Relaxed structures from a DFT study of S at the coincidence interface of Cu(111) with Si-terminated 3C-SiC(111)

They can include metastable forms and reference structures, such as a clean host or a free molecule. Learned potentials proposed many of the starting structures, and made any amorphous part.

A periodic cell (C36Cu90SSi36), relaxed in r2SCAN with the first 31 atoms held:
163
Lattice="8.8487 2.1895 0 -6.3205 6.5684 0 0 0 24.6907" pbc="T T T"
Si -6.311 6.565 21.035
Si -2.102 2.193 21.056
Si 0.854 2.906 21.062
Si 3.801 3.646 21.059
Si -4.214 4.379 21.062
Si -1.255 5.106 21.078
Si 1.691 5.828 21.056
Si -3.354 7.295 21.056
Si -0.404 8.031 21.062
C 4.23 1.941 21.624
C 2.111 4.128 21.624
C 5.064 4.869 21.624
C 1.278 1.195 21.674
C 7.186 2.686 21.674
C -0.829 3.401 21.689
C -2.945 5.589 21.689
C 0.008 6.327 21.689
C 2.941 7.057 21.674
Cu 1.317 2.078 23.549
Cu -1.25 2.238 23.498
Cu 6.401 2.279 23.549
Cu -0.014 4.308 23.487
Cu -2.566 4.429 23.487
Cu -3.741 6.535 23.498
Cu 1.226 6.544 23.498
Cu -6.311 6.565 23.499
Cu -1.185 6.579 23.487
Cu 3.686 6.581 23.549
Cu 3.895 2.175 23.578
Cu 2.481 4.3 23.578
Cu 5.029 4.463 23.578
Cu -0.007 1.452 0.896
Cu 2.558 1.462 0.905
Cu 5.099 1.457 0.897
Cu 1.257 3.621 0.897
Cu 3.803 3.648 0.915
Cu -1.277 3.651 0.873
Cu 6.319 3.664 0.906
Cu 0.019 5.815 0.872
Cu 2.53 5.82 0.905
Cu -5.043 5.856 0.895
Cu -2.503 5.856 0.872
Cu 5.051 5.867 0.897
Cu 1.289 8.016 0.896
Cu 0.005 2.914 2.949
Cu -3.776 5.122 2.948
Cu -1.249 5.109 2.94
Cu 0.027 7.293 2.948
Cu 1.281 0.733 2.957
Cu -2.519 2.928 2.953
Cu 2.541 2.917 2.965
Cu 5.076 2.918 2.965
Cu 7.598 2.919 2.958
Cu 1.276 5.101 2.954
Cu 3.807 5.114 2.964
Cu -2.502 7.298 2.953
Cu 2.547 7.298 2.957
Cu -1.254 2.194 5.013
Cu 1.279 2.187 5.013
Cu 3.814 2.189 5.011
Cu 6.341 2.187 5.015
Cu -2.514 4.388 5.008
Cu 0.013 4.37 5.009
Cu 2.545 4.373 5.011
Cu 5.071 4.38 5.012
Cu -6.302 6.568 5.004
Cu -3.767 6.572 5.009
Cu -1.234 6.567 5.007
Cu 1.284 6.559 5.011
Cu 3.811 6.57 5.013
Cu 0.012 1.461 7.054
Cu 2.566 1.468 7.062
Cu 5.086 1.461 7.076
Cu 1.286 3.641 7.076
Cu 3.814 3.648 7.084
Cu -1.258 3.657 7.074
Cu 6.328 3.657 7.064
Cu -5.026 5.846 7.053
Cu -2.49 5.849 7.073
Cu 0.026 5.82 7.072
Cu 2.553 5.82 7.062
Cu 5.075 5.841 7.076
Cu 1.292 8.017 7.053
Cu 1.3 0.76 9.064
Cu -2.522 2.922 9.147
Cu -0.001 2.926 9.112
Cu 7.581 2.911 9.067
Cu -3.744 5.129 9.111
Cu -1.236 5.109 9.149
Cu 1.3 5.088 9.145
Cu -2.489 7.316 9.146
Cu 0.033 7.27 9.111
Cu 2.578 7.274 9.064
Cu 2.559 2.921 9.154
Cu 5.077 2.923 9.153
Cu 3.82 5.102 9.153
Cu -1.307 2.149 11.175
Cu 6.295 2.11 11.182
Cu 1.244 2.268 11.183
Cu 1.359 6.528 11.171
Cu 3.91 6.569 11.181
Cu -3.771 6.65 11.172
Cu 3.793 2.199 11.33
Cu -2.491 4.405 11.258
Cu 0.001 4.376 11.259
Cu 2.576 4.395 11.326
Cu 5.087 4.356 11.331
Cu -1.224 6.547 11.259
S -6.307 6.559 11.415
Si -2.099 2.183 13.447
Si 0.838 2.938 13.441
Si -4.177 4.376 13.442
Si -1.255 5.105 13.423
Si 1.698 5.834 13.446
Si -3.362 7.299 13.447
Si -0.425 8.002 13.442
Si 3.802 3.646 13.458
Si -6.31 6.564 13.617
C 1.274 1.228 14.118
C 4.221 1.942 14.113
C 7.16 2.664 14.118
C -0.843 3.405 14.116
C 2.116 4.134 14.112
C 5.068 4.861 14.113
C -2.933 5.599 14.115
C 0.012 6.312 14.114
C 2.972 7.043 14.119
Si 1.276 1.222 16.017
Si 4.222 1.942 16.012
Si 7.163 2.67 16.017
Si -0.837 3.405 16.007
Si 2.116 4.134 16.012
Si 5.067 4.861 16.012
Si -2.937 5.595 16.007
Si 0.009 6.317 16.007
Si 2.965 7.044 16.017
C -0.416 1.699 16.631
C 2.539 2.432 16.638
C 5.485 3.159 16.638
C -2.521 3.892 16.639
C 0.43 4.616 16.638
C 3.382 5.346 16.639
C -4.624 6.082 16.631
C -1.673 6.809 16.638
C 1.275 7.535 16.631
Si -0.413 1.7 18.524
Si 2.539 2.429 18.535
Si 5.487 3.161 18.535
Si -2.521 3.892 18.536
Si 0.429 4.615 18.537
Si 3.379 5.347 18.535
Si -4.624 6.079 18.524
Si -1.673 6.809 18.536
Si 1.273 7.537 18.524
C 3.801 3.646 19.148
C -6.311 6.565 19.143
C -2.093 2.189 19.152
C 0.849 2.909 19.155
C -4.209 4.381 19.155
C -1.255 5.105 19.169
C 1.69 5.838 19.152
C -3.362 7.29 19.152
C -0.405 8.026 19.155

A periodic cell (C36Cu90SSi36), relaxed in r2SCAN with the first 31 atoms held:
163
Lattice="8.8487 2.1895 0 -6.3205 6.5684 0 0 0 24.6907" pbc="T T T"
Si -6.311 6.565 21.035
Si -2.102 2.193 21.056
Si 0.854 2.906 21.062
Si 3.801 3.646 21.059
Si -4.214 4.379 21.062
Si -1.255 5.106 21.078
Si 1.691 5.828 21.056
Si -3.354 7.295 21.056
Si -0.404 8.031 21.062
C 4.23 1.941 21.624
C 2.111 4.128 21.624
C 5.064 4.869 21.624
C 1.278 1.195 21.674
C 7.186 2.686 21.674
C -0.829 3.401 21.689
C -2.945 5.589 21.689
C 0.008 6.327 21.689
C 2.941 7.057 21.674
Cu 1.317 2.078 23.549
Cu -1.25 2.238 23.498
Cu 6.401 2.279 23.549
Cu -0.014 4.308 23.487
Cu -2.566 4.429 23.487
Cu -3.741 6.535 23.498
Cu 1.226 6.544 23.498
Cu -6.311 6.565 23.499
Cu -1.185 6.579 23.487
Cu 3.686 6.581 23.549
Cu 3.895 2.175 23.578
Cu 2.481 4.3 23.578
Cu 5.029 4.463 23.578
Cu 0.021 1.415 0.897
Cu 2.583 1.42 0.903
Cu 5.126 1.42 0.895
Cu -1.25 3.614 0.874
Cu 1.283 3.58 0.896
Cu 3.83 3.61 0.913
Cu 6.348 3.626 0.908
Cu -5.014 5.817 0.897
Cu -2.476 5.817 0.869
Cu 0.048 5.777 0.87
Cu 2.558 5.781 0.905
Cu 5.08 5.828 0.898
Cu 1.317 7.976 0.893
Cu -3.717 5.044 2.947
Cu -1.191 5.036 2.938
Cu -2.447 7.222 2.947
Cu 0.081 7.218 2.947
Cu 1.334 0.657 2.959
Cu 0.058 2.839 2.954
Cu 2.595 2.84 2.96
Cu 5.13 2.842 2.965
Cu 7.653 2.841 2.957
Cu -2.464 2.852 2.955
Cu 1.33 5.023 2.953
Cu 3.861 5.037 2.961
Cu 2.603 7.224 2.954
Cu -1.174 2.076 5.015
Cu 1.36 2.075 5.014
Cu 3.89 2.072 5.003
Cu 6.422 2.078 5.018
Cu -2.42 4.274 5.006
Cu 0.096 4.26 5.014
Cu 2.626 4.26 5.009
Cu 5.151 4.27 5.011
Cu 1.367 6.45 5.001
Cu -3.683 6.457 5.001
Cu -1.153 6.457 5.01
Cu 3.896 6.459 5.003
Cu 2.628 8.646 5.01
Cu -4.91 5.696 7.042
Cu 0.121 1.308 7.069
Cu 2.663 1.298 7.07
Cu 5.179 1.32 7.067
Cu -1.136 3.494 7.083
Cu 1.396 3.485 7.072
Cu 3.923 3.487 7.064
Cu 6.437 3.507 7.082
Cu -2.378 5.697 7.074
Cu 0.145 5.679 7.07
Cu 2.67 5.681 7.052
Cu 5.201 5.701 7.058
Cu 1.395 7.874 7.051
Cu 1.417 0.541 9.122
Cu 0.158 2.718 9.14
Cu 2.691 2.698 9.123
Cu 7.715 2.728 9.113
Cu -3.614 4.945 9.113
Cu -1.09 4.916 9.137
Cu 1.448 4.903 9.1
Cu 3.99 4.917 9.085
Cu 0.141 7.12 9.078
Cu 2.708 7.132 9.052
Cu -2.372 2.748 9.153
Cu 5.196 2.737 9.166
Cu -2.352 7.115 9.163
Cu 4.062 6.386 11.143
Cu 2.664 8.537 11.137
Cu -1.095 1.938 11.227
Cu 6.462 1.914 11.183
Cu 2.892 4.033 11.182
Cu 0.213 4.107 11.233
Cu -1.068 6.298 11.244
Cu -3.636 6.389 11.219
Cu 1.433 1.971 11.271
Cu -2.311 4.176 11.258
Cu 5.313 4.162 11.294
Cu 4.009 1.903 11.4
S 1.702 6.021 11.423
Si -0.026 0.058 13.449
Si -2.124 2.217 13.437
Si 0.814 2.97 13.444
Si -4.212 4.42 13.44
Si -1.286 5.13 13.434
Si 2.919 0.767 13.456
Si 5.867 1.488 13.457
Si 3.786 3.683 13.451
Si 1.679 5.893 13.621
C 1.243 1.265 14.112
C 4.189 1.978 14.117
C 7.136 2.705 14.118
C -0.866 3.437 14.12
C 2.095 4.172 14.119
C 5.043 4.902 14.11
C -2.96 5.635 14.114
C -0.024 6.355 14.124
C 2.951 7.109 14.126
Si 1.253 1.248 16.006
Si 4.202 1.97 16.017
Si 7.149 2.698 16.007
Si -0.856 3.429 16.01
Si 2.1 4.157 16.023
Si 5.049 4.889 16.008
Si -2.957 5.623 16.009
Si -0.017 6.349 16.024
Si 2.95 7.09 16.019
C -0.433 1.724 16.631
C 2.519 2.454 16.64
C 5.468 3.185 16.636
C -2.538 3.918 16.638
C 0.411 4.642 16.641
C 3.365 5.379 16.636
C -4.639 6.114 16.635
C -1.695 6.835 16.645
C 1.257 7.563 16.633
Si -0.424 1.715 18.524
Si 2.528 2.444 18.536
Si 5.477 3.177 18.532
Si -2.531 3.907 18.536
Si 0.419 4.631 18.539
Si 3.369 5.365 18.533
Si -4.634 6.096 18.526
Si -1.684 6.825 18.541
Si 1.263 7.553 18.526
C 0 0.01 19.144
C 3.792 3.66 19.147
C 2.949 0.736 19.155
C 5.906 1.472 19.155
C -2.102 2.202 19.152
C 0.84 2.922 19.155
C -4.218 4.396 19.155
C -1.264 5.119 19.17
C 1.681 5.852 19.153

A periodic cell (C36Cu90SSi36), relaxed in r2SCAN with the first 31 atoms held:
163
Lattice="8.8487 2.1895 0 -6.3205 6.5684 0 0 0 24.6907" pbc="T T T"
Si -6.311 6.565 21.035
Si -2.102 2.193 21.056
Si 0.854 2.906 21.062
Si 3.801 3.646 21.059
Si -4.214 4.379 21.062
Si -1.255 5.106 21.078
Si 1.691 5.828 21.056
Si -3.354 7.295 21.056
Si -0.404 8.031 21.062
C 4.23 1.941 21.624
C 2.111 4.128 21.624
C 5.064 4.869 21.624
C 1.278 1.195 21.674
C 7.186 2.686 21.674
C -0.829 3.401 21.689
C -2.945 5.589 21.689
C 0.008 6.327 21.689
C 2.941 7.057 21.674
Cu 1.317 2.078 23.549
Cu -1.25 2.238 23.498
Cu 6.401 2.279 23.549
Cu -0.014 4.308 23.487
Cu -2.566 4.429 23.487
Cu -3.741 6.535 23.498
Cu 1.226 6.544 23.498
Cu -6.311 6.565 23.499
Cu -1.185 6.579 23.487
Cu 3.686 6.581 23.549
Cu 3.895 2.175 23.578
Cu 2.481 4.3 23.578
Cu 5.029 4.463 23.578
Cu -0.027 1.5 0.893
Cu 2.539 1.507 0.907
Cu 5.081 1.502 0.904
Cu -1.297 3.695 0.869
Cu 1.237 3.664 0.898
Cu 3.784 3.695 0.913
Cu 6.3 3.706 0.903
Cu -5.062 5.902 0.893
Cu -2.522 5.901 0.87
Cu -0.001 5.861 0.874
Cu 2.509 5.867 0.903
Cu 5.03 5.911 0.895
Cu 1.267 8.061 0.898
Cu -2.558 3.015 2.949
Cu -0.036 3.006 2.95
Cu -3.814 5.21 2.946
Cu -1.287 5.198 2.938
Cu 1.238 0.823 2.951
Cu 2.506 3.005 2.967
Cu 5.038 3.007 2.967
Cu 7.56 3.008 2.955
Cu 1.24 5.186 2.951
Cu 3.768 5.2 2.962
Cu -2.541 7.387 2.954
Cu -0.011 7.378 2.954
Cu 2.508 7.389 2.956
Cu -0.042 0.131 5.009
Cu -1.313 2.324 5.01
Cu 1.218 2.321 5.003
Cu 3.76 2.318 5.017
Cu 6.289 2.316 5.014
Cu -2.57 4.516 5.006
Cu -0.044 4.508 5.01
Cu 2.489 4.503 5.017
Cu 5.015 4.513 5.01
Cu -3.832 6.705 5.001
Cu -1.298 6.701 5.011
Cu 1.228 6.685 5.01
Cu 3.753 6.697 5.002
Cu -5.107 6.001 7.039
Cu -0.065 1.633 7.051
Cu 2.478 1.645 7.054
Cu 5.018 1.637 7.085
Cu -1.333 3.832 7.068
Cu 1.205 3.82 7.071
Cu 3.751 3.826 7.076
Cu 6.257 3.824 7.069
Cu -2.586 6.028 7.064
Cu -0.058 6.012 7.072
Cu 2.482 6.003 7.073
Cu 4.995 6.019 7.076
Cu 1.214 8.183 7.061
Cu 1.21 0.919 9.044
Cu 3.737 0.978 9.129
Cu -2.624 3.147 9.13
Cu -0.097 3.128 9.088
Cu 2.476 3.143 9.102
Cu 7.506 3.107 9.093
Cu -3.858 5.342 9.134
Cu -1.36 5.344 9.121
Cu 1.196 5.332 9.116
Cu -0.056 7.498 9.146
Cu 2.479 7.505 9.118
Cu 4.996 3.146 9.166
Cu 3.728 5.321 9.162
Cu -0.022 0.245 11.129
Cu -1.457 2.376 11.156
Cu 6.26 2.394 11.238
Cu -0.182 4.742 11.186
Cu 1.221 6.828 11.231
Cu -3.837 6.887 11.167
Cu 3.768 6.854 11.239
Cu 3.704 2.501 11.253
Cu -2.617 4.643 11.274
Cu 2.444 4.698 11.262
Cu -1.36 6.881 11.266
S 0.884 2.714 11.425
Cu 4.958 4.632 11.38
Si 6.765 4.317 13.447
Si -1.225 5.067 13.433
Si 1.716 5.809 13.44
Si -3.32 7.256 13.446
Si -0.397 7.973 13.438
Si 3.821 3.606 13.461
Si -4.161 4.338 13.453
Si 2.561 8.695 13.45
Si 0.867 2.854 13.621
C 1.303 1.153 14.13
C 4.248 1.907 14.125
C 7.194 2.621 14.108
C -0.825 3.359 14.123
C 2.132 4.096 14.114
C 5.088 4.823 14.113
C -2.906 5.554 14.116
C 0.032 6.279 14.117
C 2.993 7.003 14.112
Si 1.293 1.171 16.021
Si 4.24 1.915 16.015
Si 7.186 2.639 16.002
Si -0.828 3.372 16.021
Si 2.132 4.107 16.023
Si 5.081 4.831 16.014
Si -2.919 5.563 16.01
Si 0.026 6.292 16.008
Si 2.98 7.019 16.006
C -0.398 1.668 16.631
C 2.551 2.4 16.638
C 5.505 3.132 16.637
C -2.508 3.862 16.643
C 0.441 4.59 16.641
C 3.395 5.321 16.638
C -4.607 6.044 16.638
C -1.658 6.781 16.64
C 1.292 7.508 16.629
Si -0.404 1.682 18.525
Si 2.547 2.411 18.535
Si 5.497 3.144 18.533
Si -2.514 3.875 18.54
Si 0.437 4.599 18.539
Si 3.387 5.331 18.535
Si -4.615 6.059 18.528
Si -1.664 6.793 18.537
Si 1.282 7.521 18.522
C 3.81 3.63 19.147
C -6.303 6.549 19.144
C -2.084 2.173 19.154
C 0.857 2.894 19.155
C -1.248 5.091 19.17
C 1.697 5.824 19.152
C 4.646 6.554 19.157
C -3.354 7.274 19.153
C -0.396 8.012 19.155

A periodic cell (C36Cu90SSi36), relaxed in r2SCAN with the first 31 atoms held:
163
Lattice="8.8487 2.1895 0 -6.3205 6.5684 0 0 0 24.6907" pbc="T T T"
Si -6.311 6.565 21.035
Si -2.102 2.193 21.056
Si 0.854 2.906 21.062
Si 3.801 3.646 21.059
Si -4.214 4.379 21.062
Si -1.255 5.106 21.078
Si 1.691 5.828 21.056
Si -3.354 7.295 21.056
Si -0.404 8.031 21.062
C 4.23 1.941 21.624
C 2.111 4.128 21.624
C 5.064 4.869 21.624
C 1.278 1.195 21.674
C 7.186 2.686 21.674
C -0.829 3.401 21.689
C -2.945 5.589 21.689
C 0.008 6.327 21.689
C 2.941 7.057 21.674
Cu 1.317 2.078 23.549
Cu -1.25 2.238 23.498
Cu 6.401 2.279 23.549
Cu -0.014 4.308 23.487
Cu -2.566 4.429 23.487
Cu -3.741 6.535 23.498
Cu 1.226 6.544 23.498
Cu -6.311 6.565 23.499
Cu -1.185 6.579 23.487
Cu 3.686 6.581 23.549
Cu 3.895 2.175 23.578
Cu 2.481 4.3 23.578
Cu 5.029 4.463 23.578
Cu -0.072 1.498 0.892
Cu 2.496 1.505 0.908
Cu 5.038 1.5 0.907
Cu -1.342 3.696 0.865
Cu 1.195 3.666 0.895
Cu 3.741 3.692 0.917
Cu 6.255 3.705 0.903
Cu -5.108 5.902 0.893
Cu -2.565 5.9 0.871
Cu -0.044 5.858 0.873
Cu 2.465 5.868 0.9
Cu 4.984 5.911 0.892
Cu 1.222 8.059 0.899
Cu -2.646 3.017 2.943
Cu -0.123 3.005 2.939
Cu -3.902 5.21 2.942
Cu -1.375 5.197 2.939
Cu 1.152 0.822 2.953
Cu 2.419 3.004 2.965
Cu 4.953 3.005 2.968
Cu 7.471 3.007 2.953
Cu 1.155 5.186 2.954
Cu 3.68 5.201 2.964
Cu -2.627 7.386 2.958
Cu -0.096 7.372 2.956
Cu 2.419 7.384 2.955
Cu -1.443 2.322 4.996
Cu 1.089 2.321 4.997
Cu 3.632 2.321 5.016
Cu 6.158 2.304 5.01
Cu 8.676 2.314 4.997
Cu -2.705 4.514 5
Cu -0.175 4.505 5.002
Cu 2.362 4.502 5.02
Cu 4.888 4.509 5.009
Cu -3.96 6.702 5.008
Cu -1.426 6.693 5.018
Cu 1.1 6.682 5.025
Cu 3.622 6.702 5.005
Cu -0.231 1.62 7.023
Cu 6.093 3.803 7.049
Cu 2.303 1.646 7.052
Cu 4.837 1.63 7.077
Cu -1.509 3.822 7.052
Cu 1.037 3.82 7.058
Cu 3.58 3.822 7.094
Cu -5.294 6.017 7.054
Cu -2.759 6.017 7.071
Cu -0.227 5.994 7.09
Cu 2.32 6.002 7.084
Cu 4.816 6.014 7.062
Cu 1.046 8.184 7.066
Cu -0.286 3.1 9.044
Cu 0.985 0.962 9.097
Cu 3.497 0.966 9.108
Cu -2.841 3.099 9.08
Cu 7.316 3.124 9.099
Cu 2.245 3.156 9.132
Cu -4.116 5.343 9.098
Cu -1.57 5.31 9.121
Cu 1.014 5.305 9.121
Cu -0.266 7.506 9.123
Cu 2.242 7.496 9.147
Cu 4.787 3.113 9.157
Cu 3.529 5.324 9.195
Cu -1.62 2.412 11.147
Cu 0.893 2.508 11.141
Cu 6.043 2.414 11.221
Cu 8.569 2.453 11.151
Cu -3.122 4.52 11.158
Cu -4.111 6.849 11.202
Cu -1.657 6.983 11.211
Cu 3.398 2.478 11.256
Cu 4.709 4.53 11.326
Cu 2.208 4.646 11.298
Cu 0.908 6.779 11.256
S -0.904 4.851 11.448
Cu 3.372 6.836 11.366
Si -3.276 7.26 13.437
Si -0.349 7.982 13.441
Si -2.038 2.117 13.452
Si 0.933 2.857 13.455
Si 3.855 3.6 13.453
Si -4.117 4.328 13.452
Si 1.781 5.817 13.459
Si -6.222 6.531 13.453
Si -1.161 5.039 13.624
C 1.358 1.167 14.124
C 4.292 1.905 14.122
C 7.247 2.616 14.112
C -0.763 3.33 14.138
C 2.174 4.101 14.113
C 5.13 4.815 14.113
C -2.858 5.551 14.116
C 0.087 6.286 14.13
C 3.045 7.02 14.115
Si 1.33 1.181 16.009
Si 4.273 1.916 16.013
Si 7.225 2.637 16.006
Si -0.783 3.354 16.028
Si 2.161 4.107 16.013
Si 5.112 4.829 16.011
Si -2.889 5.563 16.02
Si 0.067 6.297 16.028
Si 3.017 7.023 16.012
C -0.361 1.66 16.64
C 2.584 2.404 16.636
C 5.538 3.13 16.635
C -2.474 3.859 16.641
C 0.473 4.588 16.644
C 3.426 5.322 16.636
C -4.574 6.05 16.637
C -1.626 6.782 16.642
C 1.328 7.51 16.637
Si -0.383 1.68 18.529
Si 2.566 2.413 18.532
Si 5.516 3.144 18.532
Si -2.494 3.873 18.54
Si 0.456 4.598 18.541
Si 3.406 5.331 18.533
Si -4.596 6.061 18.528
Si -1.645 6.793 18.54
Si 1.303 7.521 18.529
C 3.827 3.631 19.146
C -6.285 6.548 19.148
C -2.067 2.172 19.154
C 0.874 2.893 19.157
C -4.185 4.365 19.156
C -1.232 5.09 19.171
C 1.714 5.823 19.154
C -3.338 7.276 19.153
C -0.38 8.012 19.156

A periodic cell (C36Cu90SSi36), relaxed in r2SCAN with the first 31 atoms held:
163
Lattice="8.8487 2.1895 0 -6.3205 6.5684 0 0 0 24.6907" pbc="T T T"
Si -6.311 6.565 21.035
Si -2.102 2.193 21.056
Si 0.854 2.906 21.062
Si 3.801 3.646 21.059
Si -4.214 4.379 21.062
Si -1.255 5.106 21.078
Si 1.691 5.828 21.056
Si -3.354 7.295 21.056
Si -0.404 8.031 21.062
C 4.23 1.941 21.624
C 2.111 4.128 21.624
C 5.064 4.869 21.624
C 1.278 1.195 21.674
C 7.186 2.686 21.674
C -0.829 3.401 21.689
C -2.945 5.589 21.689
C 0.008 6.327 21.689
C 2.941 7.057 21.674
Cu 1.317 2.078 23.549
Cu -1.25 2.238 23.498
Cu 6.401 2.279 23.549
Cu -0.014 4.308 23.487
Cu -2.566 4.429 23.487
Cu -3.741 6.535 23.498
Cu 1.226 6.544 23.498
Cu -6.311 6.565 23.499
Cu -1.185 6.579 23.487
Cu 3.686 6.581 23.549
Cu 3.895 2.175 23.578
Cu 2.481 4.3 23.578
Cu 5.029 4.463 23.578
Cu 0.008 1.444 0.896
Cu 5.113 1.45 0.899
Cu 2.569 1.454 0.906
Cu -1.264 3.643 0.874
Cu 1.272 3.612 0.904
Cu 3.815 3.642 0.914
Cu 6.333 3.657 0.908
Cu -5.028 5.848 0.899
Cu -2.49 5.849 0.876
Cu 0.032 5.809 0.873
Cu 2.544 5.813 0.908
Cu 5.063 5.86 0.898
Cu 1.302 8.007 0.897
Cu -1.222 5.092 2.942
Cu 1.306 0.718 2.96
Cu -2.498 2.914 2.954
Cu 0.029 2.897 2.954
Cu 2.569 2.903 2.971
Cu 5.096 2.903 2.964
Cu 7.625 2.905 2.958
Cu -3.75 5.105 2.955
Cu 1.3 5.085 2.959
Cu 3.83 5.099 2.971
Cu -2.479 7.287 2.955
Cu 0.051 7.275 2.953
Cu 2.572 7.283 2.96
Cu -1.219 2.177 5.014
Cu 1.321 2.171 5.016
Cu 3.855 2.167 5.03
Cu 6.374 2.172 5.002
Cu 0.053 4.348 5.02
Cu -2.467 4.364 5.017
Cu 2.585 4.352 5.021
Cu 5.112 4.354 5.018
Cu -1.2 6.546 5.013
Cu 1.323 6.538 5.016
Cu 3.854 6.548 5.019
Cu -6.263 6.55 5.009
Cu -3.726 6.552 5.01
Cu -4.979 5.822 7.04
Cu 1.32 8.008 7.028
Cu 0.065 1.445 7.053
Cu 2.611 1.431 7.082
Cu 5.144 1.435 7.086
Cu -1.196 3.625 7.093
Cu 1.342 3.614 7.089
Cu 3.863 3.619 7.099
Cu 6.386 3.622 7.08
Cu -2.452 5.819 7.079
Cu 0.067 5.799 7.076
Cu 2.598 5.798 7.06
Cu 5.14 5.8 7.07
Cu 1.369 0.733 9.107
Cu 0.068 2.859 9.148
Cu 7.638 2.907 9.103
Cu -3.638 5.101 9.127
Cu 0.093 7.251 9.132
Cu -2.463 2.899 9.163
Cu 2.632 2.87 9.184
Cu 5.147 2.881 9.177
Cu 1.334 5.001 9.15
Cu 3.894 5.024 9.174
Cu -1.154 5.071 9.17
Cu -2.409 7.278 9.156
S 2.76 7.186 9.296
Cu -6.239 6.516 11.145
Cu -1.224 2.11 11.2
Cu 6.401 2.089 11.225
Cu 1.308 2.157 11.229
Cu 1.423 6.453 11.203
Cu -3.664 6.608 11.197
Cu 3.993 6.553 11.234
Cu 0.097 4.306 11.276
Cu 5.164 4.327 11.347
Cu -2.395 4.368 11.261
Cu -1.12 6.508 11.268
Cu 3.892 2.145 11.378
Cu 2.649 4.308 11.355
Si 0.829 2.944 13.447
Si 6.741 4.37 13.448
Si -1.271 5.107 13.431
Si 2.933 0.743 13.457
Si 8.841 2.19 13.456
Si 3.798 3.653 13.476
Si -4.207 4.385 13.47
Si 1.692 5.85 13.458
Si -0.439 8.011 13.459
C 1.25 1.231 14.104
C 4.206 1.946 14.122
C 7.152 2.667 14.107
C -0.854 3.409 14.114
C 2.106 4.145 14.112
C 5.062 4.869 14.118
C -2.95 5.606 14.112
C -0.004 6.316 14.113
C 2.953 7.061 14.122
Si 1.259 1.223 16.001
Si 4.21 1.947 16.019
Si 7.159 2.672 16.003
Si -0.846 3.407 16.008
Si 2.109 4.14 16.014
Si 5.06 4.865 16.017
Si -2.949 5.601 16.009
Si -0.001 6.322 16.009
Si 2.952 7.058 16.009
C -0.426 1.702 16.628
C 2.525 2.434 16.635
C 5.479 3.162 16.637
C -2.528 3.897 16.639
C 0.421 4.62 16.637
C 3.373 5.355 16.637
C -4.635 6.088 16.629
C -1.684 6.812 16.64
C 1.264 7.54 16.631
Si -0.419 1.702 18.521
Si 2.532 2.431 18.532
Si 5.483 3.163 18.533
Si -2.526 3.895 18.537
Si 0.424 4.618 18.536
Si 3.374 5.351 18.533
Si -4.63 6.083 18.522
Si -1.678 6.811 18.538
Si 1.267 7.539 18.523
C 3.797 3.648 19.146
C -6.316 6.567 19.143
C -2.097 2.191 19.152
C 0.844 2.91 19.155
C -4.214 4.385 19.154
C -1.259 5.108 19.17
C 1.686 5.84 19.152
C -3.367 7.292 19.153
C -0.409 8.028 19.156
